Relaxed point defects in RbO (P-62m)

Each is one defect in a periodic cell, named by the atoms that it adds and removes. Nearby atoms may have rearranged, and its site needn't be the most stable one. Unless it was free, the lattice is the bulk crystal's, which may come from another functional.

One Rb vacancy (O36Rb35, charge -1), loosely relaxed in r2SCAN:
71
Lattice="0 0 10.7077 11.0496 6.3795 0 0 12.759 0" pbc="T T T"
Rb 5.812 6.39 0.033
Rb 2.251 12.758 0.111
Rb 6.307 11.051 0.304
Rb 6.29 14.473 0.307
O 3.644 2.254 0.72
O 0.028 4.232 0.692
O 0.02 8.526 0.689
O 3.641 10.497 0.719
O 7.371 4.265 0.818
O 7.371 8.503 0.819
O 3.638 6.384 1.915
O 11.038 6.376 1.928
O 8.153 12.763 1.989
Rb 0.831 6.381 2.615
Rb 1.472 2.357 2.668
Rb 4.978 3.962 2.693
Rb 8.283 6.383 2.698
Rb 4.976 8.797 2.693
Rb 8.837 10.261 2.672
Rb 1.471 10.402 2.668
Rb 8.833 15.262 2.674
O 7.225 12.773 3.174
O 3.61 6.385 3.425
O 11.041 6.378 3.442
O 7.371 8.516 4.581
O 11.016 10.644 4.592
O 11.005 14.875 4.593
O 7.369 17.009 4.582
O 3.603 2.28 4.665
O 3.603 10.469 4.666
Rb 6.219 10.987 5.178
Rb 9.364 12.759 5.22
Rb 6.214 14.536 5.177
Rb 5.777 6.384 5.332
Rb 2.248 12.758 5.255
Rb 2.556 4.626 5.409
Rb 2.557 8.147 5.399
Rb 9.998 8.222 5.376
Rb 9.994 17.301 5.373
O 7.346 8.548 6.112
O 10.973 10.682 6.123
O 10.966 14.84 6.124
O 7.345 16.987 6.113
O 3.652 2.19 6.189
O 3.654 10.563 6.189
O 3.727 6.381 7.276
O 0.004 12.758 7.278
O 7.286 12.759 7.275
Rb 1.392 2.362 8.034
Rb 5.101 3.946 8.05
Rb 0.924 6.378 7.99
Rb 8.273 6.384 8.034
Rb 5.103 8.821 8.049
Rb 1.391 10.399 8.033
Rb 8.644 10.396 8.029
Rb 8.639 15.126 8.029
Rb 4.586 12.761 8.061
O 3.752 6.382 8.778
O 0.011 12.758 8.792
O 7.269 12.761 8.795
O 0.039 4.202 9.867
O 0.036 8.56 9.865
O 3.74 10.612 9.909
O 3.73 14.898 9.911
O 7.337 8.589 10
O 7.339 16.943 9.999
Rb 9.561 12.753 10.545
Rb 2.632 4.599 10.638
Rb 2.629 8.178 10.646
Rb 10.004 8.203 10.691
Rb 9.997 17.321 10.694

One interstitial Rb atom (O36Rb37, charge +1), loosely relaxed in r2SCAN:
73
Lattice="0 0 10.7077 11.0496 6.3795 0 0 12.759 0" pbc="T T T"
Rb 2.72 8.269 0.026
Rb 9.977 17.364 0.03
Rb 6.228 14.551 0.09
O 3.536 2.146 0.665
O 10.936 10.734 0.695
O 3.802 10.764 0.673
O 7.317 8.463 0.786
O 0.094 8.612 0.781
O 7.367 16.977 0.818
O 0.198 0.145 1.921
O 3.602 6.269 1.922
O 7.598 12.785 1.921
Rb 1 2.9 2.679
Rb 5.015 3.939 2.678
Rb 8.387 6.366 2.678
Rb 0.866 6.516 2.678
Rb 5.172 8.37 2.678
Rb 1.336 10.331 2.678
Rb 8.764 10.389 2.678
Rb 5.406 11.554 2.681
Rb 2.901 13.284 2.678
Rb 8.774 15.214 2.677
O 0.201 0.145 3.434
O 3.603 6.269 3.433
O 7.599 12.786 3.434
O 7.365 16.976 4.539
O 7.317 8.462 4.57
O 0.094 8.611 4.574
O 3.538 2.15 4.688
O 10.935 10.734 4.661
O 3.8 10.763 4.683
Rb 2.721 8.268 5.329
Rb 6.227 14.55 5.265
Rb 9.977 17.363 5.323
Rb 2.534 4.606 5.413
Rb 5.77 6.274 5.375
Rb 9.967 8.243 5.367
Rb 9.502 12.939 5.412
Rb 6.436 10.883 5.586
Rb 2.089 12.749 5.656
O 7.344 8.401 6.098
O 0.11 8.631 6.101
O 7.369 16.936 6.069
O 3.631 2.212 6.206
O 3.752 10.656 6.203
O 10.939 10.716 6.183
O 3.66 6.397 7.278
O 10.914 6.406 7.279
O 7.396 12.862 7.278
Rb 1.275 2.475 8.03
Rb 5.034 3.981 8.032
Rb 8.201 6.373 8.031
Rb 0.925 6.5 8.032
Rb 5.053 8.718 8.031
Rb 1.325 10.351 8.031
Rb 8.809 10.461 8.031
Rb 4.674 12.854 8.031
Rb 8.696 15.252 8.033
O 3.661 6.397 8.786
O 10.917 6.406 8.782
O 7.396 12.863 8.785
O 3.632 2.214 9.856
O 3.754 10.656 9.86
O 10.938 10.715 9.881
O 7.344 8.401 9.965
O 0.109 8.631 9.961
O 7.369 16.937 9.996
Rb 2.089 12.749 10.403
Rb 6.437 10.884 10.473
Rb 2.534 4.606 10.65
Rb 5.77 6.274 10.689
Rb 9.968 8.242 10.694
Rb 9.503 12.94 10.65

One interstitial O atom (O37Rb36, charge -2), relaxed in r2SCAN:
73
Lattice="0 0 10.7077 11.0496 6.3795 0 0 12.759 0" pbc="T T T"
Rb 2.716 8.305 0.022
Rb 5.72 6.079 0.091
Rb 2.414 13.139 0.131
O 3.956 2.691 0.189
O 0.096 8.451 0.721
O 10.873 10.56 0.681
O 3.782 10.695 0.656
O 7.593 16.92 0.706
O 7.188 8.392 0.778
O 3.545 6.311 1.922
O 10.654 6.416 1.927
O 7.614 12.759 1.923
Rb 0.914 2.392 2.678
Rb 4.387 3.338 2.672
Rb 8.035 6.216 2.68
Rb 0.84 6.446 2.68
Rb 4.998 8.614 2.678
Rb 8.721 10.279 2.678
Rb 1.637 11.034 2.674
Rb 4.975 12.198 2.679
O 2.924 13.608 2.672
Rb 8.883 15.232 2.679
O 3.548 6.311 3.434
O 10.657 6.415 3.431
O 7.616 12.759 3.433
O 7.19 8.392 4.579
O 0.095 8.453 4.635
O 10.876 10.562 4.676
O 3.781 10.691 4.697
O 7.591 16.921 4.653
O 3.945 2.669 5.148
Rb 2.411 13.133 5.218
Rb 5.72 6.082 5.27
Rb 2.715 8.303 5.335
Rb 9.834 8.111 5.404
Rb 6.392 10.881 5.421
Rb 9.5 12.802 5.396
Rb 6.391 14.579 5.38
Rb 10.197 17.295 5.37
Rb 2.406 4.713 5.491
O 7.186 8.355 6.108
O 0.112 8.464 6.165
O 10.852 10.577 6.204
O 3.75 10.714 6.219
O 7.557 16.961 6.177
O 3.777 2.355 6.607
O 11.035 6.403 7.276
O 3.65 6.491 7.278
O 7.445 12.719 7.278
Rb 1.325 2.393 8.029
Rb 5.174 4.17 8.038
Rb 8.276 6.302 8.033
Rb 0.908 6.462 8.03
Rb 5.072 8.757 8.032
Rb 8.708 10.296 8.031
Rb 1.513 10.541 8.031
Rb 4.675 12.825 8.028
Rb 8.831 15.141 8.032
O 11.036 6.404 8.788
O 3.649 6.494 8.787
O 7.445 12.719 8.783
O 3.775 2.349 9.448
O 3.75 10.716 9.842
O 0.112 8.462 9.899
O 10.847 10.573 9.86
O 7.56 16.959 9.889
O 7.183 8.354 9.957
Rb 2.397 4.721 10.57
Rb 6.392 10.881 10.642
Rb 9.832 8.108 10.66
Rb 9.5 12.802 10.668
Rb 6.393 14.574 10.683
Rb 10.199 17.294 10.695

One interstitial O atom (O37Rb36, charge -1, atomic moments summing to 0.8 μB), loosely relaxed in r2SCAN:
73
Lattice="0 0 10.7077 11.0496 6.3795 0 0 12.759 0" pbc="T T T"
Rb 6.327 14.548 0.014
Rb 5.744 6.157 0.058
O 3.848 2.56 0.317
Rb 2.312 13.039 0.262
O 10.886 10.592 0.695
O 3.752 10.675 0.736
O 7.516 16.924 0.74
O 7.246 8.401 0.773
O 0.098 8.494 0.756
O 3.566 6.351 1.92
O 10.886 6.367 1.925
O 7.581 12.722 1.921
Rb 0.95 2.506 2.682
Rb 4.741 3.737 2.666
Rb 8.193 6.238 2.678
Rb 0.846 6.416 2.676
Rb 5.043 8.625 2.678
Rb 8.719 10.287 2.676
Rb 1.449 10.536 2.677
Rb 4.97 12.222 2.68
O 3.301 14.162 2.704
Rb 8.821 15.184 2.677
O 3.571 6.344 3.431
O 10.884 6.363 3.435
O 7.584 12.721 3.431
O 7.247 8.399 4.582
O 0.095 8.495 4.6
O 3.753 10.668 4.623
O 7.514 16.923 4.616
O 10.885 10.593 4.662
O 3.834 2.548 5.016
Rb 2.299 13.02 5.113
Rb 5.743 6.155 5.298
Rb 6.321 14.548 5.332
Rb 9.883 8.127 5.393
Rb 2.717 8.276 5.358
Rb 6.376 10.873 5.423
Rb 9.488 12.821 5.395
Rb 10.117 17.295 5.393
Rb 2.428 4.689 5.463
O 7.238 8.373 6.112
O 0.105 8.486 6.131
O 3.703 10.737 6.146
O 7.476 16.934 6.143
O 10.87 10.6 6.188
O 3.701 2.272 6.466
O 11.048 6.398 7.278
O 3.672 6.461 7.277
O 7.395 12.732 7.275
Rb 1.318 2.39 8.03
Rb 5.115 4.081 8.037
Rb 8.273 6.304 8.032
Rb 0.914 6.473 8.031
Rb 5.076 8.76 8.03
Rb 8.716 10.325 8.031
Rb 1.498 10.523 8.035
Rb 4.612 12.81 8.028
Rb 8.772 15.131 8.03
O 11.048 6.402 8.79
O 3.673 6.467 8.785
O 7.396 12.731 8.783
O 3.698 2.264 9.575
O 0.106 8.486 9.932
O 10.866 10.596 9.876
O 3.699 10.748 9.921
O 7.481 16.938 9.92
O 7.237 8.375 9.951
Rb 2.425 4.691 10.594
Rb 6.373 10.876 10.639
Rb 9.882 8.126 10.674
Rb 2.72 8.28 10.704
Rb 9.49 12.821 10.668
Rb 10.121 17.296 10.673

Rb in place of one O atom (O35Rb37, charge +1), loosely relaxed in r2SCAN:
72
Lattice="0 0 10.7077 11.0496 6.3795 0 0 12.759 0" pbc="T T T"
Rb 5.822 6.4 0.055
Rb 6.279 14.602 0.058
Rb 9.995 17.271 0.056
O 3.589 2.147 0.779
O 7.363 4.256 0.823
O 0.03 8.413 0.78
O 7.432 8.571 0.78
O 3.684 10.633 0.78
Rb 0.004 4.255 1.515
O 3.58 6.315 1.912
O 11.047 6.502 1.911
O 7.472 12.699 1.911
Rb 5.077 4 2.685
Rb 8.294 6.365 2.687
Rb 4.968 8.756 2.674
Rb 1.417 10.458 2.676
Rb 4.667 12.684 2.678
Rb 8.73 15.151 2.684
Rb 1.748 2.007 2.901
Rb 1.073 6.89 2.904
Rb 8.232 10.245 2.901
O 3.727 6.395 3.416
O 7.33 12.788 3.416
O 11.044 19.094 3.416
O 0.001 4.257 4.183
O 7.365 4.253 4.562
O 3.687 10.63 4.624
O 7.286 8.501 4.678
O 0.035 8.58 4.681
O 3.724 14.817 4.68
Rb 2.655 4.527 5.304
Rb 5.774 6.353 5.345
Rb 9.961 8.201 5.305
Rb 9.481 12.794 5.304
Rb 6.341 14.582 5.343
Rb 9.979 17.34 5.343
Rb 2.662 8.231 5.502
Rb 6.276 10.948 5.5
Rb 2.115 12.714 5.502
O 0.001 4.258 5.709
O 7.366 4.253 6.092
O 7.333 8.466 6.199
O 3.687 10.631 6.156
O 3.732 14.875 6.201
O 11.033 14.937 6.202
O 3.725 6.322 7.26
O 10.977 6.37 7.262
O 7.396 12.823 7.261
Rb 1.332 2.401 7.998
Rb 5.132 3.966 7.998
Rb 0.937 6.335 7.997
Rb 8.234 6.334 7.998
Rb 8.782 10.405 7.996
Rb 8.731 15.219 8
Rb 5.099 8.75 8.062
Rb 1.347 10.35 8.063
Rb 4.61 12.8 8.061
O 3.771 6.377 8.764
O 7.328 12.835 8.764
O 11.003 19.065 8.766
O 0.002 4.255 9.68
O 7.363 4.255 10
O 0.027 8.523 9.963
O 7.337 8.514 9.962
O 3.684 10.632 9.957
O 3.686 14.852 9.962
Rb 2.75 4.567 10.518
Rb 9.949 8.096 10.522
Rb 9.401 12.855 10.52
Rb 2.653 8.197 10.649
Rb 6.308 10.954 10.648
Rb 2.092 12.741 10.651

Rb in place of one O atom (O35Rb37, charge -1), relaxed in r2SCAN:
72
Lattice="0 0 10.7077 11.0496 6.3795 0 0 12.759 0" pbc="T T T"
Rb 5.811 6.385 0.01
Rb 6.303 14.604 0.006
Rb 9.981 17.294 -0.001
O 0.049 8.493 0.695
O 7.371 8.557 0.689
O 3.697 10.632 0.706
O 3.647 14.859 0.687
O 7.367 4.26 0.758
Rb 11.041 10.636 1.762
O 3.692 6.386 1.91
O 7.363 12.767 1.906
O 11.048 19.117 1.908
Rb 5.076 4.004 2.657
Rb 8.299 6.36 2.657
Rb 4.945 8.758 2.673
Rb 1.438 10.475 2.67
Rb 4.683 12.647 2.666
Rb 8.728 15.155 2.659
Rb 1.836 1.82 2.807
Rb 1.176 7.038 2.821
Rb 8.035 10.261 2.815
O 3.784 6.398 3.421
O 7.308 12.839 3.417
O 11.013 19.041 3.42
O 11.048 10.65 4.464
O 7.362 17.008 4.587
O 7.285 8.525 4.718
O 0.058 8.561 4.723
O 3.688 10.625 4.681
O 3.698 14.803 4.727
Rb 2.634 4.515 5.279
Rb 9.965 8.232 5.274
Rb 9.495 12.787 5.281
Rb 5.79 6.354 5.356
Rb 6.324 14.59 5.352
Rb 9.974 17.321 5.353
Rb 2.665 8.227 5.525
Rb 6.275 10.952 5.524
Rb 2.116 12.707 5.523
O 0 4.267 6.008
O 7.362 17.006 6.141
O 7.331 8.471 6.257
O 3.693 10.621 6.251
O 3.723 14.88 6.271
O 11.035 14.93 6.266
O 10.969 6.392 7.245
O 7.417 12.824 7.25
O 3.714 6.305 7.253
Rb 1.308 2.438 8.012
Rb 5.111 3.959 8.004
Rb 0.918 6.297 8.013
Rb 8.236 6.359 7.994
Rb 5.088 8.736 8.047
Rb 1.341 10.366 8.046
Rb 8.825 10.411 8.012
Rb 4.624 12.795 8.045
Rb 8.745 15.21 8.001
O 3.74 6.355 8.759
O 7.362 12.823 8.756
O 10.994 19.101 8.751
O 11.045 10.638 9.805
O 3.718 14.827 9.849
O 7.356 4.261 9.915
O 7.306 8.498 9.851
O 0.03 8.559 9.859
O 3.687 10.627 9.858
Rb 2.712 4.526 10.561
Rb 9.934 8.139 10.562
Rb 2.656 8.2 10.604
Rb 6.31 10.958 10.595
Rb 2.093 12.734 10.599
Rb 9.451 12.855 10.565

O in place of one Rb atom (O37Rb35, charge +1), loosely relaxed in r2SCAN:
72
Lattice="0 0 10.7077 11.0496 6.3795 0 0 12.759 0" pbc="T T T"
Rb 5.795 6.385 0.043
Rb 10.03 17.323 0.003
Rb 2.354 12.751 0.202
Rb 6.258 11.054 0.266
Rb 6.282 14.49 0.258
O 3.679 2.361 0.554
O 3.67 10.389 0.552
O 0 4.269 0.668
O 11.038 14.858 0.667
O 7.365 8.531 0.805
O 7.372 17.013 0.806
O 3.625 6.372 1.927
O 10.959 6.38 1.941
O 7.939 12.763 1.954
Rb 1.734 2.141 2.676
Rb 4.968 3.92 2.673
Rb 0.815 6.373 2.66
Rb 8.221 6.382 2.679
Rb 4.961 8.846 2.681
Rb 8.947 10.26 2.681
Rb 1.716 10.603 2.672
O 3.576 12.727 2.668
Rb 8.949 15.264 2.679
O 3.63 6.38 3.419
O 10.965 6.388 3.413
O 7.74 12.767 3.375
O 7.357 8.519 4.558
O 7.366 17.001 4.561
O 11.029 10.654 4.675
O 11.02 14.856 4.68
O 3.643 2.364 4.798
O 3.67 10.376 4.801
Rb 6.24 11.031 5.115
Rb 6.242 14.495 5.118
Rb 2.358 12.741 5.152
Rb 5.791 6.378 5.317
Rb 2.556 4.657 5.41
Rb 2.55 8.102 5.42
Rb 10.023 8.199 5.361
Rb 10.034 17.324 5.353
Rb 9.455 12.756 5.468
O 7.338 8.559 6.063
O 7.351 16.963 6.067
O 3.705 2.215 6.248
O 3.712 10.535 6.25
O 11.034 10.632 6.182
O 11.02 14.885 6.188
O 3.742 6.362 7.294
O 11.032 6.379 7.288
O 7.268 12.759 7.281
Rb 1.376 2.358 8.028
Rb 5.16 3.961 8.041
Rb 0.921 6.371 8.031
Rb 8.28 6.377 8.035
Rb 5.155 8.798 8.027
Rb 1.368 10.396 8.03
Rb 8.621 10.362 8.03
Rb 4.558 12.754 8.031
Rb 8.627 15.159 8.033
O 3.763 6.39 8.773
O 11.039 6.381 8.777
O 7.261 12.758 8.779
O 3.733 2.199 9.811
O 3.727 10.549 9.812
O 0.01 4.23 9.868
O 11.047 14.9 9.867
O 7.339 8.583 10.009
O 7.349 16.97 10.007
Rb 9.488 12.756 10.529
Rb 2.578 4.666 10.621
Rb 2.568 8.088 10.627
Rb 10.027 8.194 10.705

O in place of one Rb atom (O37Rb35, charge -1), loosely relaxed in r2SCAN:
72
Lattice="0 0 10.7077 11.0496 6.3795 0 0 12.759 0" pbc="T T T"
Rb 5.744 6.37 0.034
Rb 9.42 12.772 0.016
Rb 2.235 12.747 0.079
Rb 6.172 10.959 0.158
Rb 6.145 14.512 0.211
O 3.541 2.29 0.671
O 3.571 10.465 0.651
O 10.987 10.641 0.729
O 10.986 14.898 0.718
O 7.364 8.494 0.768
O 7.344 16.998 0.785
O 3.578 6.388 1.929
O 11.014 6.368 1.91
O 7.537 12.751 2.049
O 6.198 12.622 2.575
Rb 1.474 2.331 2.678
Rb 4.936 3.949 2.665
Rb 0.759 6.383 2.727
Rb 8.25 6.381 2.661
Rb 4.948 8.845 2.663
Rb 8.863 10.152 2.67
Rb 1.489 10.42 2.675
Rb 8.916 15.419 2.67
O 8.502 12.783 3.156
O 3.615 6.389 3.438
O 11.008 6.366 3.423
O 7.354 4.248 4.532
O 7.366 8.499 4.544
O 3.611 2.257 4.644
O 3.626 10.494 4.66
O 11.028 10.622 4.673
O 11.025 14.908 4.678
Rb 6.245 14.458 5.028
Rb 6.252 11.023 5.085
Rb 5.768 6.373 5.314
Rb 2.243 12.752 5.251
Rb 2.606 4.607 5.411
Rb 2.598 8.151 5.418
Rb 9.989 8.194 5.377
Rb 9.974 17.329 5.393
Rb 9.534 12.763 5.544
O 7.33 8.554 6.072
O 7.313 16.939 6.059
O 3.706 2.148 6.163
O 0.002 4.203 6.205
O 0.001 8.562 6.21
O 3.706 10.6 6.18
O 3.724 6.37 7.274
O 11.034 6.388 7.268
O 7.243 12.757 7.265
Rb 1.374 2.369 8.025
Rb 5.083 3.939 8.01
Rb 8.242 6.381 8.024
Rb 5.08 8.793 8.009
Rb 1.367 10.397 8.026
Rb 8.607 10.372 8.033
Rb 4.561 12.763 8.007
Rb 8.583 15.147 8.031
Rb 0.944 6.382 8.053
O 3.72 6.371 8.779
O 11.025 6.387 8.781
O 7.269 12.759 8.786
O 3.633 10.551 9.837
O 3.622 2.2 9.857
O 7.332 8.512 9.946
O 10.97 10.655 9.904
O 10.97 14.88 9.893
O 7.307 16.965 9.964
Rb 2.538 8.114 10.645
Rb 2.545 4.639 10.655
Rb 9.996 8.198 10.67
Rb 9.969 17.328 10.656
